Relaxed structures: P-62m Pd2Si(10-10) on I-42d CuBS2(110)

4 cells of Pd2Si(10-10) on 3 of CuBS2(110), with [0001] along [1-10]; the film is strained by +4.5% and +0.7% in the plane and −3.2% along its normal. The learned potential PET-MAD placed the film on the substrate, for up to three pairs of terminations. DFT then relaxed up to 6 Å on each side of the interface, with the rest of the substrate held and the rest of the film rigid, and the same atoms of each slab alone.

The interface (33 B, 33 Cu, 72 Pd, 66 S and 36 Si atoms), relaxed in r2SCAN+rVV10:
240
Lattice="4.3286 5.5453 0 -12.8204 5.5453 0 0 0 48" pbc="T T F"
S -11.05 6.143 6.637
S -5.333 6.143 6.637
S 0.383 6.143 6.637
S -7.014 3.591 7.262
S -1.297 3.591 7.262
S -8.401 9.137 7.262
Cu -3.304 2.559 7.425
Cu -10.408 8.105 7.425
Cu -4.691 8.105 7.425
B -12.401 5.457 7.567
B -6.685 5.457 7.567
B -0.969 5.457 7.567
S -0.821 0.784 8.663
Cu -10.167 5.575 8.664
Cu -4.451 5.575 8.664
Cu 1.266 5.575 8.664
S -7.925 6.33 8.663
S -2.209 6.33 8.663
B -0.667 2.723 8.86
B -7.771 8.269 8.86
B -2.055 8.269 8.86
S -4.555 3.326 9.083
S 1.162 3.326 9.083
S -5.942 8.872 9.083
S -7.405 3.298 10.435
S -1.689 3.298 10.435
S -8.793 8.843 10.435
B -3.548 2.778 10.633
B 2.168 2.778 10.633
Cu -7.101 5.52 10.636
Cu -1.385 5.52 10.636
B -4.936 8.323 10.633
Cu -8.489 11.065 10.636
S -10.733 6.385 10.787
S -5.016 6.385 10.787
S 0.7 6.385 10.787
S -4.326 3.612 12.195
S 1.391 3.612 12.195
S -5.713 9.158 12.195
Cu -6.41 2.773 12.381
Cu -0.694 2.773 12.381
B -9.962 5.545 12.381
B -4.246 5.545 12.381
B 1.47 5.545 12.381
Cu -7.798 8.318 12.381
S -1.002 0.547 12.567
S -8.107 6.092 12.567
S -2.39 6.092 12.567
S -10.965 6.092 13.954
S -5.248 6.092 13.954
S 0.468 6.092 13.954
B 0 0 14.14
Cu -3.552 2.773 14.14
Cu 2.164 2.773 14.14
B -7.104 5.545 14.14
B -1.388 5.545 14.14
Cu -4.94 8.318 14.14
S -7.184 3.612 14.326
S -1.468 3.612 14.326
S -8.572 9.158 14.326
S -0.774 0.84 15.713
S -7.878 6.385 15.713
S -2.161 6.385 15.713
B -6.41 2.773 15.899
B -0.694 2.773 15.899
Cu -9.962 5.545 15.899
Cu -4.246 5.545 15.899
Cu 1.47 5.545 15.899
B -7.798 8.318 15.899
S -4.554 3.319 16.084
S 1.162 3.319 16.084
S -5.942 8.865 16.084
S -7.413 3.319 17.471
S -1.696 3.319 17.471
S -8.8 8.865 17.471
Cu 0 0 17.657
B -3.552 2.773 17.657
B 2.164 2.773 17.657
Cu -7.104 5.545 17.657
Cu -1.388 5.545 17.657
B -4.94 8.318 17.657
S -10.736 6.385 17.843
S -5.019 6.385 17.843
S 0.697 6.385 17.843
S -4.326 3.612 19.23
S 1.391 3.612 19.23
S -5.713 9.158 19.23
Cu -6.41 2.773 19.416
Cu -0.694 2.773 19.416
B -9.962 5.545 19.416
B -4.246 5.545 19.416
B 1.47 5.545 19.416
Cu -7.798 8.318 19.416
S -1.002 0.547 19.602
S -8.107 6.092 19.602
S -2.39 6.092 19.602
S -10.993 6.096 20.988
S -5.267 6.117 20.961
S 0.473 6.084 20.991
Cu -3.554 2.773 21.199
Cu 2.095 2.783 21.241
B -7.11 5.541 21.174
B -1.376 5.511 21.16
B 4.301 5.515 21.202
Cu -4.931 8.347 21.165
S -7.17 3.611 21.325
S -1.456 3.574 21.388
S -8.616 9.122 21.361
S -2.173 6.381 22.685
S -0.77 0.774 22.832
Cu -4.217 5.463 22.799
S -7.853 6.332 22.783
B -6.357 2.765 22.861
Cu 1.459 5.468 22.922
Cu -9.954 5.563 22.889
B -7.855 8.265 22.946
B -0.687 2.722 22.993
S -6.013 8.902 23.072
S -4.561 3.315 23.165
S 1.141 3.27 23.243
B -4.832 8.03 24.15
S -3.141 8.764 24.402
S -1.774 3.237 24.564
Cu -1.433 5.431 24.599
S -8.773 8.73 24.579
B -3.635 2.646 24.751
Cu -7.033 5.398 24.841
S -4.918 6.346 24.755
S 0.548 6.342 24.785
B -10.641 8.125 24.783
Cu -8.315 10.955 24.821
S -10.56 6.247 24.923
Pd -0.845 2.675 26.705
Si 1.558 3.116 26.73
Pd -8.269 3.991 26.723
Pd -6.178 6.923 26.747
Pd 1.435 5.542 26.774
Si -0.538 0.311 27.026
Pd -3.949 3.004 26.977
Si -5.87 4.443 27.033
Pd -9.189 6.901 27.066
Si -3.706 7.125 27.142
Pd -7.063 9.895 27.144
Pd -1.784 5.685 27.207
Si -7.553 7.957 28.535
Pd -9.674 9.505 28.486
Si -2.188 3.755 28.595
Si -9.664 5.153 28.602
Si 0.014 6.574 28.597
Pd -11.748 6.907 28.567
Pd -4.307 5.394 28.741
Pd -2.079 8.207 28.677
Pd 0.248 4.113 28.795
Pd -7.217 5.476 28.816
Pd -5.068 8.253 28.848
Pd -1.856 1.327 28.886
Pd -3.997 2.959 30.025
Pd -1.835 5.753 30.045
Pd -9.347 7.155 30.011
Pd -7.21 9.925 30
Si -0.534 0.285 30.494
Si 1.592 3.094 30.459
Si -5.915 4.434 30.49
Si -3.722 7.229 30.491
Pd -1.346 3.142 30.947
Pd -8.865 4.535 30.924
Pd 0.821 5.89 30.937
Pd -6.705 7.311 30.927
Pd -3.901 5.126 31.891
Pd -11.394 6.512 31.891
Pd -1.737 7.899 31.891
Pd -9.23 9.285 31.891
Si -3.284 2.408 32.271
Si -1.12 5.181 32.271
Si -8.612 6.567 32.271
Si -6.448 9.34 32.271
Pd -1.354 0.907 32.626
Pd 0.81 3.68 32.626
Pd -6.682 5.066 32.626
Pd -4.518 7.839 32.626
Si 0.45 1.729 34.059
Si -7.042 3.115 34.059
Pd -4.559 3.404 34.061
Pd -1.685 3.383 34.056
Si 2.614 4.502 34.059
Pd -9.177 4.769 34.056
Si -4.878 5.888 34.059
Pd -2.395 6.177 34.061
Pd 0.48 6.155 34.056
Pd -7.013 7.542 34.056
Pd -9.887 7.563 34.061
Pd -7.723 10.336 34.061
Pd -1.358 0.908 35.491
Pd 0.807 3.68 35.491
Pd -6.686 5.067 35.491
Pd -4.521 7.839 35.491
Si -3.283 2.408 35.848
Si -1.118 5.18 35.848
Si -8.611 6.567 35.848
Si -6.446 9.339 35.848
Pd -3.904 5.129 36.228
Pd -11.397 6.515 36.228
Pd -1.74 7.902 36.228
Pd -9.232 9.288 36.228
Pd -1.312 3.102 37.213
Pd -8.805 4.488 37.213
Pd 0.852 5.874 37.213
Pd -6.64 7.261 37.213
Si -0.575 0.302 37.65
Si 1.589 3.075 37.65
Si -5.903 4.461 37.65
Si -3.739 7.234 37.65
Pd -4.002 2.973 38.049
Pd -1.838 5.746 38.049
Pd -9.33 7.132 38.049
Pd -7.166 9.905 38.049
Pd -1.917 1.346 39.305
Pd 0.248 4.119 39.305
Pd -7.245 5.505 39.305
Pd -5.08 8.278 39.305
Pd -4.274 5.418 39.446
Pd -11.766 6.804 39.446
Pd -2.109 8.19 39.446
Pd -9.602 9.576 39.446
Si -2.193 3.793 39.553
Si -9.685 5.18 39.553
Si -0.028 6.566 39.553
Si -7.521 7.953 39.553
Pd -3.978 2.957 40.932
Pd -1.813 5.729 40.932
Pd -9.306 7.116 40.932
Pd -7.141 9.888 40.932
Si -0.585 0.305 41.123
Si 1.58 3.077 41.123
Si -5.913 4.464 41.123
Si -3.748 7.236 41.123
Pd -0.775 2.685 41.385
Pd -8.268 4.071 41.385
Pd 1.389 5.458 41.385
Pd -6.103 6.844 41.385

The strained slab of P-62m Pd2Si(10-10) alone (72 Pd and 36 Si atoms), relaxed in r2SCAN+rVV10:
108
Lattice="4.3286 5.5453 0 -12.8204 5.5453 0 0 0 28" pbc="T T F"
Pd -0.8 2.65 6.67
Pd -8.289 4.033 6.668
Pd 1.364 5.423 6.668
Pd -6.129 6.809 6.668
Si -0.612 0.272 6.944
Si 1.552 3.045 6.945
Si -5.937 4.433 6.944
Si -3.777 7.199 6.943
Pd -4.019 2.936 7.13
Pd -1.86 5.702 7.13
Pd -9.35 7.093 7.131
Pd -7.187 9.864 7.131
Si -2.215 3.753 8.498
Si -9.707 5.139 8.492
Si -0.051 6.526 8.492
Si -7.543 7.913 8.495
Pd -4.326 5.4 8.62
Pd -11.818 6.785 8.613
Pd -2.16 8.171 8.608
Pd -9.653 9.558 8.616
Pd -1.935 1.304 8.755
Pd 0.23 4.077 8.755
Pd -7.263 5.463 8.754
Pd -5.099 8.236 8.754
Pd -4.048 2.951 9.99
Pd -1.88 5.727 9.99
Pd -9.374 7.111 9.99
Pd -7.209 9.885 9.99
Si -0.609 0.27 10.415
Si 1.555 3.042 10.415
Si -5.939 4.427 10.415
Si -3.772 7.203 10.415
Pd -8.872 4.488 10.848
Pd -6.71 7.262 10.85
Pd -1.383 3.104 10.851
Pd 0.784 5.875 10.85
Pd -3.944 5.104 11.832
Pd -11.436 6.49 11.832
Pd -1.78 7.877 11.832
Pd -9.272 9.263 11.832
Si -3.327 2.386 12.213
Si -1.162 5.159 12.213
Si -8.655 6.545 12.213
Si -6.49 9.318 12.213
Pd -1.396 0.885 12.567
Pd 0.768 3.658 12.567
Pd -6.724 5.044 12.567
Pd -4.56 7.817 12.567
Si 0.408 1.707 14
Si -7.085 3.093 14
Pd -4.602 3.382 14.002
Pd -1.727 3.361 13.998
Si 2.572 4.479 14
Pd -9.219 4.747 13.998
Si -4.92 5.866 14
Pd 0.437 6.133 13.998
Pd -2.437 6.154 14.002
Pd -9.93 7.541 14.002
Pd -7.055 7.52 13.998
Pd -7.765 10.313 14.002
Pd -1.4 0.885 15.433
Pd 0.764 3.658 15.433
Pd -6.728 5.045 15.433
Pd -4.564 7.817 15.433
Si -3.325 2.385 15.789
Si -1.161 5.158 15.789
Si -8.653 6.545 15.789
Si -6.489 9.317 15.789
Pd -3.947 5.107 16.17
Pd -11.439 6.493 16.17
Pd -1.782 7.879 16.17
Pd -9.275 9.266 16.17
Pd -1.355 3.08 17.154
Pd -8.847 4.466 17.154
Pd 0.81 5.852 17.154
Pd -6.683 7.239 17.154
Si -0.617 0.28 17.591
Si 1.547 3.053 17.591
Si -5.945 4.439 17.591
Si -3.781 7.212 17.591
Pd -4.045 2.951 17.991
Pd -1.88 5.723 17.991
Pd -9.373 7.11 17.991
Pd -7.208 9.883 17.991
Pd -1.959 1.324 19.246
Pd 0.205 4.096 19.246
Pd -7.287 5.483 19.246
Pd -5.123 8.255 19.246
Pd -4.316 5.395 19.388
Pd -11.809 6.782 19.388
Pd -2.152 8.168 19.388
Pd -9.644 9.554 19.388
Si -2.235 3.771 19.494
Si -9.727 5.158 19.494
Si -0.071 6.544 19.494
Si -7.563 7.93 19.494
Pd -4.02 2.934 20.873
Pd -1.856 5.707 20.873
Pd -9.348 7.093 20.873
Pd -7.184 9.866 20.873
Si -0.627 0.283 21.065
Si 1.537 3.055 21.065
Si -5.955 4.442 21.065
Si -3.791 7.214 21.065
Pd -0.818 2.663 21.326
Pd -8.31 4.049 21.326
Pd 1.347 5.435 21.326
Pd -6.146 6.822 21.326

The interface (33 B, 33 Cu, 72 Pd, 66 S and 36 Si atoms), relaxed in r2SCAN+rVV10:
240
Lattice="4.3286 5.5453 0 -12.8204 5.5453 0 0 0 48" pbc="T T F"
S -11.05 6.143 6.722
S -5.333 6.143 6.722
S 0.383 6.143 6.722
S -7.014 3.591 7.347
S -1.297 3.591 7.347
S -8.401 9.137 7.347
Cu -3.304 2.559 7.51
Cu -10.408 8.105 7.51
Cu -4.691 8.105 7.51
B -12.401 5.457 7.652
B -6.685 5.457 7.652
B -0.969 5.457 7.652
S -0.821 0.784 8.748
Cu -10.167 5.575 8.749
Cu -4.451 5.575 8.749
Cu 1.266 5.575 8.749
S -7.925 6.33 8.748
S -2.209 6.33 8.748
B -0.667 2.723 8.945
B -7.771 8.269 8.945
B -2.055 8.269 8.945
S -4.555 3.326 9.168
S 1.162 3.326 9.168
S -5.942 8.872 9.168
S -7.405 3.298 10.521
S -1.689 3.298 10.521
S -8.793 8.843 10.521
B -3.548 2.778 10.718
B 2.168 2.778 10.718
Cu -7.101 5.52 10.721
Cu -1.385 5.52 10.721
B -4.936 8.323 10.718
Cu -8.489 11.065 10.721
S -10.733 6.385 10.872
S -5.016 6.385 10.872
S 0.7 6.385 10.872
S -4.326 3.612 12.28
S 1.391 3.612 12.28
S -5.713 9.158 12.28
Cu -6.41 2.773 12.466
Cu -0.694 2.773 12.466
B -9.962 5.545 12.466
B -4.246 5.545 12.466
B 1.47 5.545 12.466
Cu -7.798 8.318 12.466
S -1.002 0.547 12.652
S -8.107 6.092 12.652
S -2.39 6.092 12.652
S -10.965 6.092 14.039
S -5.248 6.092 14.039
S 0.468 6.092 14.039
B 0 0 14.225
Cu -3.552 2.773 14.225
Cu 2.164 2.773 14.225
B -7.104 5.545 14.225
B -1.388 5.545 14.225
Cu -4.94 8.318 14.225
S -7.184 3.612 14.411
S -1.468 3.612 14.411
S -8.572 9.158 14.411
S -0.774 0.84 15.798
S -7.878 6.385 15.798
S -2.161 6.385 15.798
B -6.41 2.773 15.984
B -0.694 2.773 15.984
Cu -9.962 5.545 15.984
Cu -4.246 5.545 15.984
Cu 1.47 5.545 15.984
B -7.798 8.318 15.984
S -4.554 3.319 16.17
S 1.162 3.319 16.17
S -5.942 8.865 16.17
S -7.413 3.319 17.556
S -1.696 3.319 17.556
S -8.8 8.865 17.556
Cu 0 0 17.742
B -3.552 2.773 17.742
B 2.164 2.773 17.742
Cu -7.104 5.545 17.742
Cu -1.388 5.545 17.742
B -4.94 8.318 17.742
S -10.736 6.385 17.928
S -5.019 6.385 17.928
S 0.697 6.385 17.928
S -4.326 3.612 19.315
S 1.391 3.612 19.315
S -5.713 9.158 19.315
Cu -6.41 2.773 19.501
Cu -0.694 2.773 19.501
B -9.962 5.545 19.501
B -4.246 5.545 19.501
B 1.47 5.545 19.501
Cu -7.798 8.318 19.501
S -1.002 0.547 19.687
S -8.107 6.092 19.687
S -2.39 6.092 19.687
S -10.997 6.131 21.04
S -5.247 6.099 21.051
S 0.467 6.099 21.091
B -7.092 5.527 21.245
Cu -3.571 2.795 21.315
Cu 2.146 2.807 21.281
B -1.387 5.53 21.276
B 4.315 5.536 21.273
Cu -4.919 8.324 21.252
S -7.157 3.602 21.443
S -8.575 9.155 21.422
S -1.461 3.585 21.485
Cu -9.918 5.497 22.844
S -7.867 6.379 22.788
S -2.188 6.379 22.824
S -0.739 0.785 22.912
B -7.741 8.317 22.949
B -6.405 2.774 23.037
Cu -4.252 5.507 22.958
Cu 1.497 5.507 23.02
B -0.663 2.72 23.056
S -5.928 8.887 23.184
S -4.565 3.317 23.313
S 1.169 3.307 23.262
S -7.402 3.293 24.596
B -10.555 8.081 24.627
S -8.728 8.675 24.582
S -1.743 3.24 24.654
S -10.627 6.25 24.832
S -5.111 6.423 24.794
B -4.948 8.308 24.772
B -3.619 2.627 24.852
Cu -7.24 5.629 24.897
Cu -1.678 5.559 24.872
S 0.531 6.275 24.91
Cu -8.44 10.819 25.005
Pd 2.641 3.762 26.522
Pd 0.864 1.497 26.627
Pd -4.288 5.311 26.728
Pd -2.4 7.692 26.657
Si -5.202 9.163 26.725
Pd -9.098 6.019 26.761
Pd -3.803 2.601 27.026
Si -1.229 2.591 26.974
Si 1.022 5.456 26.986
Si -6.621 6.098 27.058
Pd -1.551 5.064 27.357
Pd -7.452 9.792 27.553
Pd 3.062 5.98 28.265
Pd -4.713 7.488 28.304
Pd 0.655 3.457 28.414
Pd -6.318 4.289 28.543
Si -9.384 8.748 28.731
Si -11.264 6.26 28.76
Si -1.826 7.324 28.805
Si -3.866 4.601 28.855
Pd -7.462 7.223 28.971
Pd -9.415 4.614 29.085
Pd 0.265 6.154 29.134
Pd -2.065 3.053 29.195
Pd 0.169 1.532 30.53
Pd 2.301 4.279 30.545
Si -5.629 8.21 30.503
Si -2.271 1.16 30.608
Si -0.228 4.054 30.565
Si -7.628 5.321 30.557
Pd -2.285 5.618 30.576
Pd -5.177 5.765 30.568
Pd -9.785 7.038 30.589
Pd -3.132 8.366 30.564
Pd -7.655 9.792 30.607
Pd -4.542 2.936 30.652
Pd -2.006 3.175 31.986
Pd -9.498 4.562 31.986
Pd 0.159 5.948 31.986
Pd -7.333 7.335 31.986
Si -3.93 4.676 32.343
Si -11.423 6.062 32.343
Si -1.766 7.448 32.343
Si -9.259 8.835 32.343
Pd 0.776 3.238 32.723
Pd -6.716 4.624 32.723
Pd 2.94 6.01 32.723
Pd -4.552 7.397 32.723
Pd -4.05 2.542 33.805
Pd -1.885 5.314 33.805
Pd -9.378 6.701 33.805
Pd -7.213 9.473 33.805
Si -1.268 2.596 34.185
Si -8.76 3.983 34.185
Si 0.896 5.369 34.185
Si -6.596 6.755 34.185
Pd 0.662 1.095 34.54
Pd 2.826 3.868 34.54
Pd -4.666 5.255 34.54
Pd -2.502 8.027 34.54
Pd -1.833 0.798 35.97
Si -5.026 3.304 35.973
Pd -2.543 3.592 35.975
Pd 0.331 3.571 35.97
Pd -10.035 4.979 35.975
Pd -7.161 4.957 35.97
Si -2.862 6.076 35.973
Pd -0.379 6.365 35.975
Si -10.354 7.463 35.973
Pd -4.997 7.73 35.97
Pd -7.871 7.751 35.975
Si -8.19 10.235 35.973
Pd 0.668 1.085 37.412
Pd 2.832 3.857 37.412
Pd -4.66 5.244 37.412
Pd -2.496 8.016 37.412
Si -1.303 2.626 37.745
Si -8.795 4.012 37.745
Si 0.861 5.398 37.745
Si -6.631 6.785 37.745
Pd -4.031 2.521 38.116
Pd -1.867 5.294 38.116
Pd -9.359 6.68 38.116
Pd -7.195 9.453 38.116
Pd 0.653 3.327 39.085
Pd -6.839 4.713 39.085
Pd 2.818 6.099 39.085
Pd -4.675 7.486 39.085
Si -3.977 4.715 39.613
Si -11.47 6.102 39.613
Si -1.813 7.488 39.613
Si -9.305 8.874 39.613
Pd -2.038 3.198 40.015
Pd -9.53 4.584 40.015
Pd 0.126 5.971 40.015
Pd -7.366 7.357 40.015
Pd -4.587 2.957 41.073
Pd -2.422 5.73 41.073
Pd -9.915 7.116 41.073
Pd -7.75 9.889 41.073
Si -2.39 1.244 41.327
Pd -0.01 1.618 41.299
Si -0.226 4.016 41.327
Pd 2.155 4.39 41.299
Si -7.718 5.403 41.327
Pd -5.338 5.777 41.299
Si -5.554 8.175 41.327
Pd -3.173 8.549 41.299

The strained slab of P-62m Pd2Si(10-10) alone (72 Pd and 36 Si atoms), relaxed in r2SCAN+rVV10:
108
Lattice="4.3286 5.5453 0 -12.8204 5.5453 0 0 0 28" pbc="T T F"
Pd 0.719 1.33 6.7
Pd 2.617 3.756 6.707
Pd -4.592 5.486 6.744
Pd -2.714 7.897 6.744
Si -8.428 4.269 7.025
Si -6.79 6.358 7.03
Si -1.451 2.273 7.069
Si 1.161 5.619 7.066
Pd -9.273 6.616 7.15
Pd -3.999 2.499 7.196
Pd -1.903 5.326 7.58
Pd -7.472 9.681 7.702
Pd -5.114 7.831 7.978
Pd 0.372 3.547 8.224
Pd -6.465 4.424 8.603
Pd 3.146 5.851 8.552
Si -3.92 4.634 8.764
Si -11.31 6.219 8.762
Si -1.722 7.453 8.762
Si -9.371 8.694 8.765
Pd -2.149 3.026 9.219
Pd -9.412 4.703 9.191
Pd 0.268 6.121 9.217
Pd -7.451 7.215 9.19
Si -0.285 4.062 10.529
Si -5.635 8.237 10.481
Pd 0.192 1.614 10.567
Pd 2.206 4.192 10.565
Pd -2.288 5.624 10.59
Pd -5.111 5.814 10.554
Pd -3.157 8.316 10.553
Si -2.251 1.133 10.666
Pd -4.599 2.966 10.682
Si -7.596 5.306 10.653
Pd -9.832 7.051 10.669
Pd -7.691 9.839 10.685
Pd -2.015 3.181 12.026
Pd -9.508 4.567 12.026
Pd 0.149 5.954 12.026
Pd -7.344 7.34 12.026
Si -3.941 4.681 12.383
Si -11.433 6.067 12.383
Si -1.776 7.454 12.383
Si -9.269 8.84 12.383
Pd 0.766 3.243 12.763
Pd -6.726 4.63 12.763
Pd 2.93 6.016 12.763
Pd -4.562 7.402 12.763
Pd -4.06 2.547 13.845
Pd -1.895 5.32 13.845
Pd -9.388 6.706 13.845
Pd -7.223 9.479 13.845
Si -1.278 2.602 14.226
Si -8.77 3.988 14.226
Si 0.886 5.375 14.226
Si -6.606 6.761 14.226
Pd 0.652 1.101 14.58
Pd 2.817 3.874 14.58
Pd -4.676 5.26 14.58
Pd -2.512 8.033 14.58
Pd -1.843 0.804 16.011
Si -5.036 3.309 16.013
Pd -2.553 3.598 16.015
Pd 0.321 3.577 16.011
Pd -10.045 4.984 16.015
Pd -7.171 4.963 16.011
Si -2.872 6.082 16.013
Pd -0.389 6.371 16.015
Si -10.364 7.468 16.013
Pd -5.007 7.736 16.011
Pd -7.881 7.757 16.015
Si -8.2 10.241 16.013
Pd 0.658 1.09 17.453
Pd 2.822 3.863 17.453
Pd -4.67 5.249 17.453
Pd -2.506 8.022 17.453
Si -1.313 2.631 17.786
Si -8.805 4.017 17.786
Si 0.851 5.404 17.786
Si -6.641 6.79 17.786
Pd -4.041 2.527 18.157
Pd -1.877 5.3 18.157
Pd -9.369 6.686 18.157
Pd -7.205 9.459 18.157
Pd 0.643 3.332 19.125
Pd -6.849 4.719 19.125
Pd 2.808 6.105 19.125
Pd -4.685 7.491 19.125
Si -3.987 4.721 19.654
Si -11.48 6.107 19.654
Si -1.823 7.494 19.654
Si -9.315 8.88 19.654
Pd -2.048 3.204 20.056
Pd -9.54 4.59 20.056
Pd 0.116 5.976 20.056
Pd -7.376 7.363 20.056
Pd -4.597 2.963 21.114
Pd -2.432 5.736 21.114
Pd -9.925 7.122 21.114
Pd -7.76 9.895 21.114
Pd -0.02 1.623 21.34
Pd 2.145 4.396 21.34
Pd -5.348 5.782 21.34
Pd -3.183 8.555 21.34
Si -2.4 1.25 21.367
Si -0.236 4.022 21.367
Si -7.728 5.408 21.367
Si -5.564 8.181 21.367

The interface (33 B, 33 Cu, 72 Pd, 66 S and 36 Si atoms), relaxed in r2SCAN+rVV10:
240
Lattice="4.3286 5.5453 0 -12.8204 5.5453 0 0 0 48" pbc="T T F"
S -11.05 6.143 6.537
S -5.333 6.143 6.537
S 0.383 6.143 6.537
S -7.014 3.591 7.162
S -1.297 3.591 7.162
S -8.401 9.137 7.162
Cu -3.304 2.559 7.325
Cu -10.408 8.105 7.325
Cu -4.691 8.105 7.325
B -12.401 5.457 7.467
B -6.685 5.457 7.467
B -0.969 5.457 7.467
S -0.821 0.784 8.563
Cu -10.167 5.575 8.565
Cu -4.451 5.575 8.565
Cu 1.266 5.575 8.565
S -7.925 6.33 8.563
S -2.209 6.33 8.563
B -0.667 2.723 8.76
B -7.771 8.269 8.76
B -2.055 8.269 8.76
S -4.555 3.326 8.984
S 1.162 3.326 8.984
S -5.942 8.872 8.984
S -7.405 3.298 10.336
S -1.689 3.298 10.336
S -8.793 8.843 10.336
B -3.548 2.778 10.533
B 2.168 2.778 10.533
Cu -7.101 5.52 10.536
Cu -1.385 5.52 10.536
B -4.936 8.323 10.533
Cu -8.489 11.065 10.536
S -10.733 6.385 10.687
S -5.016 6.385 10.687
S 0.7 6.385 10.687
S -4.326 3.612 12.095
S 1.391 3.612 12.095
S -5.713 9.158 12.095
Cu -6.41 2.773 12.281
Cu -0.694 2.773 12.281
B -9.962 5.545 12.281
B -4.246 5.545 12.281
B 1.47 5.545 12.281
Cu -7.798 8.318 12.281
S -1.002 0.547 12.467
S -8.107 6.092 12.467
S -2.39 6.092 12.467
S -10.965 6.092 13.854
S -5.248 6.092 13.854
S 0.468 6.092 13.854
B 0 0 14.04
Cu -3.552 2.773 14.04
Cu 2.164 2.773 14.04
B -7.104 5.545 14.04
B -1.388 5.545 14.04
Cu -4.94 8.318 14.04
S -7.184 3.612 14.226
S -1.468 3.612 14.226
S -8.572 9.158 14.226
S -0.774 0.84 15.613
S -7.878 6.385 15.613
S -2.161 6.385 15.613
B -6.41 2.773 15.799
B -0.694 2.773 15.799
Cu -9.962 5.545 15.799
Cu -4.246 5.545 15.799
Cu 1.47 5.545 15.799
B -7.798 8.318 15.799
S -4.554 3.319 15.985
S 1.162 3.319 15.985
S -5.942 8.865 15.985
S -7.413 3.319 17.372
S -1.696 3.319 17.372
S -8.8 8.865 17.372
Cu 0 0 17.558
B -3.552 2.773 17.558
B 2.164 2.773 17.558
Cu -7.104 5.545 17.558
Cu -1.388 5.545 17.558
B -4.94 8.318 17.558
S -10.736 6.385 17.743
S -5.019 6.385 17.743
S 0.697 6.385 17.743
S -4.326 3.612 19.13
S 1.391 3.612 19.13
S -5.713 9.158 19.13
Cu -6.41 2.773 19.316
Cu -0.694 2.773 19.316
B -9.962 5.545 19.316
B -4.246 5.545 19.316
B 1.47 5.545 19.316
Cu -7.798 8.318 19.316
S -1.002 0.547 19.502
S -8.107 6.092 19.502
S -2.39 6.092 19.502
S -10.977 6.114 20.871
S -5.246 6.089 20.901
S 0.444 6.094 20.884
B -0.006 0.006 21.082
Cu -3.612 2.773 21.117
Cu 2.172 2.802 21.07
B -7.098 5.523 21.063
B -1.413 5.516 21.095
Cu -4.937 8.318 21.075
S -8.562 9.165 21.217
S -7.179 3.588 21.279
S -1.512 3.58 21.252
S -7.883 6.402 22.592
S -0.724 0.793 22.701
S -2.145 6.343 22.716
B -0.759 2.73 22.841
Cu -9.96 5.569 22.798
Cu 1.498 5.591 22.777
B -7.757 8.335 22.758
Cu -4.252 5.519 22.873
B -2.058 8.291 22.861
S 1.083 3.381 22.969
S -5.944 8.915 23.022
S -4.569 3.316 23.092
B -10.546 8.028 24.005
S -8.861 8.772 24.288
S -7.442 3.232 24.453
S -1.687 3.209 24.462
Cu -7.165 5.442 24.492
B -4.952 8.19 24.481
B -3.571 2.618 24.63
Cu -1.22 5.424 24.705
S -10.718 6.403 24.741
S 0.855 6.292 24.783
S -5.191 6.391 24.784
Cu -8.574 10.924 25.029
Si -4.34 3.152 26.515
Pd -2.364 7.952 26.651
Pd -5.359 8.323 26.68
Pd -4.273 5.595 26.806
Pd -1.905 1.07 26.855
Pd 0.956 1.267 26.935
Si -1.856 5.603 26.949
Si -9.357 6.872 26.943
Pd -9.787 9.341 26.884
Si -7.358 9.839 26.901
Pd 0.086 4.049 27.114
Pd -7.397 5.338 27.144
Pd -2.57 3.637 28.109
Pd -0.126 6.772 28.091
Pd -7.664 7.912 28.232
Pd -9.901 5.005 28.275
Si -0.577 2.21 28.506
Si 1.703 5.061 28.506
Si -3.638 8.946 28.486
Si -5.738 6.409 28.55
Pd -5.365 3.839 28.748
Pd -8.308 10.581 29.045
Pd -2.786 6.336 29.105
Pd -10.335 7.685 29.134
Pd -0.479 4.504 29.974
Pd -7.809 5.753 30.037
Pd -5.585 8.43 30.003
Pd -2.547 1.632 30.054
Si -3.197 4.237 30.383
Si -0.877 7.206 30.379
Si -8.469 8.51 30.439
Si -10.676 5.698 30.453
Pd 0.21 1.751 30.717
Pd 2.344 4.463 30.717
Pd -5.05 5.794 30.759
Pd -2.879 8.612 30.751
Si -1.557 0.865 32.184
Pd -1.88 3.344 32.185
Pd -4.763 3.355 32.181
Si 0.607 3.638 32.184
Pd -9.372 4.73 32.185
Si -6.885 5.024 32.184
Pd -2.598 6.127 32.181
Pd 0.284 6.117 32.185
Pd -10.091 7.514 32.181
Pd -7.208 7.503 32.185
Si -4.721 7.797 32.184
Pd -7.926 10.286 32.181
Pd 0.249 1.685 33.616
Pd 2.413 4.457 33.616
Pd -5.079 5.844 33.616
Pd -2.915 8.616 33.616
Si -3.156 4.34 33.973
Si -10.649 5.727 33.973
Si -0.992 7.113 33.973
Si -8.484 8.499 33.973
Pd -2.53 1.625 34.353
Pd -0.366 4.398 34.353
Pd -7.858 5.784 34.353
Pd -5.694 8.557 34.353
Pd -5.197 3.707 35.435
Pd -3.033 6.479 35.435
Pd -10.525 7.866 35.435
Pd -8.361 10.639 35.435
Si -0.492 2.26 35.815
Si -7.984 3.646 35.815
Si 1.673 5.032 35.815
Si -5.82 6.418 35.815
Pd -2.416 3.768 36.17
Pd -9.909 5.154 36.17
Pd -0.252 6.54 36.17
Pd -7.744 7.927 36.17
Pd -2.074 1.267 37.545
Pd 0.09 4.04 37.545
Pd -7.402 5.426 37.545
Pd -5.238 8.199 37.545
Pd 0.772 1.281 37.641
Si -4.23 2.954 37.571
Pd 2.936 4.054 37.641
Pd -4.556 5.44 37.641
Si -2.066 5.727 37.571
Si -9.558 7.113 37.571
Pd -2.392 8.213 37.641
Si -7.394 9.886 37.571
Pd -2.376 3.734 38.958
Pd -9.868 5.121 38.958
Pd -0.211 6.507 38.958
Pd -7.704 7.894 38.958
Si -0.478 2.256 39.467
Si -7.97 3.643 39.467
Si 1.687 5.029 39.467
Si -5.806 6.415 39.467
Pd -5.088 3.623 39.795
Pd -2.923 6.396 39.795
Pd -10.416 7.782 39.795
Pd -8.252 10.555 39.795
Pd -2.537 1.625 40.78
Pd -0.373 4.398 40.78
Pd -7.865 5.784 40.78
Pd -5.701 8.557 40.78
Si -3.108 4.317 41.136
Si -10.6 5.703 41.136
Si -0.944 7.09 41.136
Si -8.436 8.476 41.136
Pd 0.329 1.626 41.52
Pd 2.493 4.399 41.52
Pd -4.999 5.785 41.52
Pd -2.835 8.558 41.52
